Relaxed structures: P-6m2 GaSe(0001) on R-3m Bi2Te2S(0001)

4 cells of GaSe(0001) on 3 of Bi2Te2S(0001), with [11-20] along [10-10]; the film is strained by −1.9% and −1.9% in the plane and +1.3% along its normal. The learned potential PET-MAD placed the film on the substrate, for up to three pairs of terminations. DFT then relaxed up to 6 Å on each side of the interface, with the rest of the substrate held and the rest of the film rigid, and the same atoms of each slab alone.

The interface (18 Bi, 32 Ga, 9 S, 32 Se and 18 Te atoms), relaxed in r2SCAN+rVV10:
109
Lattice="0 7.3771 0 -6.3888 -3.6886 0 0 0 76.8" pbc="T T F"
Te -6.383 -3.685 8.36
Te -4.253 0.003 8.36
Te -2.124 3.692 8.36
Bi -4.254 -2.454 10.132
Bi -6.384 1.235 10.132
Bi -2.124 1.235 10.132
S -6.384 -1.227 11.875
S -2.125 -1.227 11.875
S -4.254 2.462 11.875
Bi -4.259 0 13.599
Bi 0 0 13.599
Bi -2.13 3.689 13.599
Te -4.259 -2.459 15.376
Te -2.13 1.23 15.376
Te 0 4.918 15.376
Te -2.13 -1.23 18.555
Te -4.259 2.459 18.555
Te 0 2.459 18.555
Bi -4.259 0 20.332
Bi 0 0 20.332
Bi -2.13 3.689 20.332
S -4.259 -2.459 22.062
S -2.13 1.23 22.062
S 0 4.918 22.062
Bi -2.13 -1.23 23.793
Bi -4.259 2.459 23.793
Bi 0 2.459 23.793
Te -4.259 0 25.57
Te 0 0 25.57
Te -2.13 3.689 25.57
Te -4.259 -2.459 28.749
Te -2.13 1.23 28.749
Te 0 4.918 28.749
Bi -2.13 -1.23 30.526
Bi -4.259 2.459 30.526
Bi 0 2.459 30.526
S -4.241 -0.012 32.252
S -0.003 0.019 32.253
S -2.148 3.677 32.255
Bi -2.134 1.229 33.99
Bi -4.264 4.915 33.989
Bi -0.002 4.916 33.963
Te -2.106 6.128 35.745
Te -4.285 2.445 35.754
Te -0.004 2.486 35.75
Se -6.185 -2.474 39.302
Se -3.011 -0.597 39.31
Se -6.191 1.234 39.274
Se -2.977 3.087 39.294
Ga -5.142 -0.61 40.482
Ga -1.926 1.239 40.488
Ga -5.112 3.063 40.479
Ga -1.924 4.935 40.48
Ga -5.126 -0.609 42.911
Ga -1.927 1.236 42.914
Ga -5.12 3.076 42.909
Ga -1.926 4.925 42.91
Se -6.187 -2.454 44.098
Se -2.993 -0.609 44.098
Se -6.187 1.235 44.098
Se -2.993 3.079 44.098
Se -4.044 1.225 47.402
Se -0.85 3.069 47.402
Se -4.044 4.913 47.402
Se -0.85 6.758 47.402
Ga -6.174 -2.464 48.59
Ga -2.98 -0.62 48.59
Ga -6.174 1.225 48.59
Ga -2.98 3.069 48.59
Ga -6.178 -2.462 51.021
Ga -2.984 -0.618 51.021
Ga -6.178 1.226 51.021
Ga -2.984 3.07 51.021
Se -4.049 1.227 52.211
Se -0.855 3.071 52.211
Se -4.049 4.916 52.211
Se -0.855 6.76 52.211
Se -6.18 -2.454 55.526
Se -2.986 -0.609 55.526
Se -6.18 1.235 55.526
Se -2.986 3.079 55.526
Ga -5.116 -0.609 56.714
Ga -1.921 1.235 56.714
Ga -5.116 3.079 56.714
Ga -1.921 4.924 56.714
Ga -5.121 -0.61 59.146
Ga -1.927 1.234 59.146
Ga -5.121 3.078 59.146
Ga -1.927 4.923 59.146
Se -6.187 -2.454 60.335
Se -2.993 -0.609 60.335
Se -6.187 1.235 60.335
Se -2.993 3.079 60.335
Se -4.044 1.225 63.639
Se -0.85 3.069 63.639
Se -4.044 4.913 63.639
Se -0.85 6.758 63.639
Ga -6.173 -2.465 64.828
Ga -2.979 -0.62 64.828
Ga -6.173 1.224 64.828
Ga -2.979 3.068 64.828
Ga -6.181 -2.465 67.263
Ga -2.987 -0.621 67.263
Ga -6.181 1.223 67.263
Ga -2.987 3.068 67.263
Se -4.051 1.224 68.454
Se -0.857 3.069 68.454
Se -4.051 4.913 68.454
Se -0.857 6.757 68.454

The strained slab of P-6m2 GaSe(0001) alone (32 Ga and 32 Se atoms), relaxed in r2SCAN+rVV10:
64
Lattice="0 7.3771 0 -6.3888 -3.6886 0 0 0 43.2" pbc="T T F"
Se -6.176 -2.452 7.017
Se -2.981 -0.608 7.017
Se -6.176 1.236 7.017
Se -2.981 3.081 7.017
Ga -5.111 -0.608 8.206
Ga -1.917 1.236 8.206
Ga -5.111 3.081 8.206
Ga -1.917 4.925 8.206
Ga -5.117 -0.609 10.637
Ga -1.923 1.236 10.637
Ga -5.117 3.08 10.637
Ga -1.923 4.924 10.637
Se -6.182 -2.452 11.827
Se -2.988 -0.608 11.827
Se -6.182 1.236 11.827
Se -2.988 3.081 11.827
Se -4.04 1.226 15.13
Se -0.845 3.07 15.13
Se -4.04 4.915 15.13
Se -0.845 6.759 15.13
Ga -6.17 -2.462 16.319
Ga -2.975 -0.618 16.319
Ga -6.17 1.226 16.319
Ga -2.975 3.071 16.319
Ga -6.174 -2.461 18.749
Ga -2.979 -0.617 18.749
Ga -6.174 1.228 18.749
Ga -2.979 3.072 18.749
Se -4.045 1.229 19.939
Se -0.85 3.073 19.939
Se -4.045 4.917 19.939
Se -0.85 6.761 19.939
Se -6.176 -2.452 23.254
Se -2.981 -0.608 23.254
Se -6.176 1.236 23.254
Se -2.981 3.081 23.254
Ga -5.111 -0.608 24.443
Ga -1.917 1.236 24.443
Ga -5.111 3.081 24.443
Ga -1.917 4.925 24.443
Ga -5.117 -0.609 26.874
Ga -1.923 1.236 26.874
Ga -5.117 3.08 26.874
Ga -1.923 4.924 26.874
Se -6.182 -2.452 28.063
Se -2.988 -0.608 28.063
Se -6.182 1.236 28.063
Se -2.988 3.081 28.063
Se -4.04 1.226 31.367
Se -0.845 3.07 31.367
Se -4.04 4.915 31.367
Se -0.845 6.759 31.367
Ga -6.169 -2.463 32.556
Ga -2.974 -0.619 32.556
Ga -6.169 1.226 32.556
Ga -2.974 3.07 32.556
Ga -6.177 -2.464 34.992
Ga -2.983 -0.62 34.992
Ga -6.177 1.225 34.992
Ga -2.983 3.069 34.992
Se -4.047 1.226 36.183
Se -0.852 3.07 36.183
Se -4.047 4.915 36.183
Se -0.852 6.759 36.183

The interface (18 Bi, 32 Ga, 9 S, 32 Se and 18 Te atoms), relaxed in r2SCAN+rVV10:
109
Lattice="0 7.3771 0 -6.3888 -3.6886 0 0 0 76.8" pbc="T T F"
Te -6.383 -3.685 8.354
Te -4.253 0.003 8.354
Te -2.124 3.692 8.354
Bi -4.254 -2.454 10.126
Bi -6.384 1.235 10.126
Bi -2.124 1.235 10.126
S -6.384 -1.227 11.868
S -2.125 -1.227 11.868
S -4.254 2.462 11.868
Bi -4.259 0 13.592
Bi 0 0 13.592
Bi -2.13 3.689 13.592
Te -4.259 -2.459 15.37
Te -2.13 1.23 15.37
Te 0 4.918 15.37
Te -2.13 -1.23 18.549
Te -4.259 2.459 18.549
Te 0 2.459 18.549
Bi -4.259 0 20.326
Bi 0 0 20.326
Bi -2.13 3.689 20.326
S -4.259 -2.459 22.056
S -2.13 1.23 22.056
S 0 4.918 22.056
Bi -2.13 -1.23 23.786
Bi -4.259 2.459 23.786
Bi 0 2.459 23.786
Te -4.259 0 25.563
Te 0 0 25.563
Te -2.13 3.689 25.563
Te -4.259 -2.459 28.743
Te -2.13 1.23 28.743
Te 0 4.918 28.743
Bi -2.13 -1.23 30.52
Bi -4.259 2.459 30.52
Bi 0 2.459 30.52
S -4.263 -0.007 32.239
S -6.388 3.685 32.249
S -2.133 3.692 32.24
Bi -2.139 1.226 33.985
Bi -4.268 4.91 33.997
Bi -0.002 4.911 33.993
Te -2.117 -1.217 35.752
Te -0.015 2.44 35.764
Te -4.268 2.454 35.77
Se -6.05 3.704 39.242
Se -6.044 0.035 39.267
Se -2.833 1.849 39.257
Se -2.869 5.53 39.286
Ga -1.782 0.001 40.449
Ga -4.97 1.873 40.446
Ga -5.004 -1.83 40.452
Ga -1.784 3.692 40.46
Ga -4.978 -1.833 42.888
Ga -1.778 0.012 42.887
Ga -4.973 1.86 42.885
Ga -1.779 3.699 42.894
Se -6.039 0.013 44.076
Se -2.845 1.857 44.076
Se -6.039 3.702 44.076
Se -2.845 5.546 44.076
Se -4.976 -1.823 47.391
Se -1.781 0.021 47.391
Se -4.976 1.865 47.391
Se -1.781 3.709 47.391
Ga -3.911 0.021 48.58
Ga -0.717 1.865 48.58
Ga -3.911 3.709 48.58
Ga -0.717 5.554 48.58
Ga -3.917 0.02 51.011
Ga -0.723 1.864 51.011
Ga -3.917 3.709 51.011
Ga -0.723 5.553 51.011
Se -4.982 -1.823 52.2
Se -1.788 0.021 52.2
Se -4.982 1.865 52.2
Se -1.788 3.709 52.2
Se -6.034 0.01 55.504
Se -2.84 1.855 55.504
Se -6.034 3.699 55.504
Se -2.84 5.543 55.504
Ga -4.97 -1.834 56.692
Ga -1.775 0.011 56.692
Ga -4.97 1.855 56.692
Ga -1.775 3.699 56.692
Ga -4.974 -1.832 59.123
Ga -1.78 0.012 59.123
Ga -4.974 1.856 59.123
Ga -1.78 3.701 59.123
Se -6.039 0.013 60.313
Se -2.845 1.857 60.313
Se -6.039 3.702 60.313
Se -2.845 5.546 60.313
Se -4.976 -1.823 63.628
Se -1.781 0.021 63.628
Se -4.976 1.865 63.628
Se -1.781 3.709 63.628
Ga -3.91 0.021 64.819
Ga -0.716 1.865 64.819
Ga -3.91 3.709 64.819
Ga -0.716 5.553 64.819
Ga -3.918 0.02 67.255
Ga -0.723 1.864 67.255
Ga -3.918 3.708 67.255
Ga -0.723 5.553 67.255
Se -4.982 -1.823 68.446
Se -1.788 0.021 68.446
Se -4.982 1.865 68.446
Se -1.788 3.709 68.446

The strained slab of P-6m2 GaSe(0001) alone (32 Ga and 32 Se atoms), relaxed in r2SCAN+rVV10:
64
Lattice="0 7.3771 0 -6.3888 -3.6886 0 0 0 43.2" pbc="T T F"
Se -6.034 0.01 7.011
Se -2.84 1.855 7.011
Se -6.034 3.699 7.011
Se -2.84 5.543 7.011
Ga -4.97 -1.834 8.199
Ga -1.775 0.011 8.199
Ga -4.97 1.855 8.199
Ga -1.775 3.699 8.199
Ga -4.974 -1.832 10.63
Ga -1.78 0.012 10.63
Ga -4.974 1.856 10.63
Ga -1.78 3.701 10.63
Se -6.039 0.013 11.82
Se -2.845 1.857 11.82
Se -6.039 3.702 11.82
Se -2.845 5.546 11.82
Se -4.976 -1.823 15.135
Se -1.781 0.021 15.135
Se -4.976 1.865 15.135
Se -1.781 3.709 15.135
Ga -3.911 0.021 16.323
Ga -0.717 1.865 16.323
Ga -3.911 3.709 16.323
Ga -0.717 5.554 16.323
Ga -3.917 0.02 18.754
Ga -0.723 1.864 18.754
Ga -3.917 3.709 18.754
Ga -0.723 5.553 18.754
Se -4.982 -1.823 19.944
Se -1.788 0.021 19.944
Se -4.982 1.865 19.944
Se -1.788 3.709 19.944
Se -6.034 0.01 23.247
Se -2.84 1.855 23.247
Se -6.034 3.699 23.247
Se -2.84 5.543 23.247
Ga -4.97 -1.834 24.436
Ga -1.775 0.011 24.436
Ga -4.97 1.855 24.436
Ga -1.775 3.699 24.436
Ga -4.974 -1.832 26.866
Ga -1.78 0.012 26.866
Ga -4.974 1.856 26.866
Ga -1.78 3.701 26.866
Se -6.039 0.013 28.056
Se -2.845 1.857 28.056
Se -6.039 3.702 28.056
Se -2.845 5.546 28.056
Se -4.976 -1.823 31.371
Se -1.781 0.021 31.371
Se -4.976 1.865 31.371
Se -1.781 3.709 31.371
Ga -3.91 0.021 32.563
Ga -0.716 1.865 32.563
Ga -3.91 3.709 32.563
Ga -0.716 5.553 32.563
Ga -3.918 0.02 34.998
Ga -0.723 1.864 34.998
Ga -3.918 3.708 34.998
Ga -0.723 5.553 34.998
Se -4.982 -1.823 36.189
Se -1.788 0.021 36.189
Se -4.982 1.865 36.189
Se -1.788 3.709 36.189
